Computed properties of Ti2Cu7 (C2/m)

This crystal was modelled from Ta2Ni7 (C2/m; itself a constructed crystal) by replacing Ta by Ti, then replacing Ni by Cu.

How was it computed?
VASP relaxed the cell in PBEsol, with PBE PAW potentials (Ti_sv, Cu), a 500 eV cutoff, Gaussian smearing of 0.1 eV. That geometry also served for r2SCAN (Quantum ESPRESSO). A copy was also relaxed with the machine-learned potential MACE-MPA-0.

Computing times, on virtual CPUs of a shared Intel Xeon server
Method | k-points | One run
PBEsol (VASP) | 8×8×5 | not given
r2SCAN (Quantum ESPRESSO) | 8×8×5 | 13 min on 16 CPUs
v2-sregTM (VASP) | 8×8×5 | not given
MACE-MPA-0 | n/a | under 1 s on 1 CPU
One run is the wall time to compute the 9-atom cell from scratch, at fixed geometry with those k-points, plus any analysis of its bands, orbitals and charges, which differs between methods.

The density of states is a broadened average over interpolated bands, and can be 20% or more from the value at the Fermi level itself.

What does the calculation predict?
Property | Method and value
Formation energy (eV/atom) | PBEsol gives −0.058, MACE-MPA-0 gives −0.053
Volume per atom (Å³) | PBEsol gives 12.51, MACE-MPA-0 gives 13.18
Bulk modulus (GPa) | MACE-MPA-0 gives 136
Density of states at E_F (states/eV per atom) | PBEsol gives 0.74, r2SCAN gives 0.66

It has no band gap in PBEsol, and the states at the Fermi level are mainly Ti d and Cu d.

What is known of its stability?
At 0 K, MACE-MPA-0 finds no imaginary vibration in a supercell of 72 atoms.

Where are the atoms?
The crystal is monoclinic (C2/m). Its primitive cell in extended XYZ format, in Å:
9
Lattice="2.2944 -4.0794 -0.0367 2.2944 4.0794 -0.0367 -1.8303 0 6.0441" pbc="T T T"
Cu 0 0 0
Cu 1.147 2.04 -0.018
Cu 1.147 -2.04 -0.018
Cu 2.325 -2.799 2.09
Cu 0.434 2.799 3.881
Cu 0.434 -2.799 3.881
Cu 2.325 2.799 2.09
Ti 0.436 0 4.455
Ti 2.323 0 1.516